Relaxed crystal structures

MgSiO3 (C2/c), relaxed in r2SCAN+U:
{"group": "C2/c", "cell": {"a": 9.391, "b": 8.818, "c": 4.994, "beta": 102.45}, "sites": [["Mg", "4e", 0, 0.0959, 0.25], ["Mg", "4e", 0, 0.7286, 0.25], ["Si", "8f", 0.2018, 0.4095, 0.2854], ["O", "8f", 0.1211, 0.2656, 0.1323], ["O", "8f", 0.1217, 0.0916, 0.6408], ["O", "8f", 0.147, 0.4419, 0.5785]]}
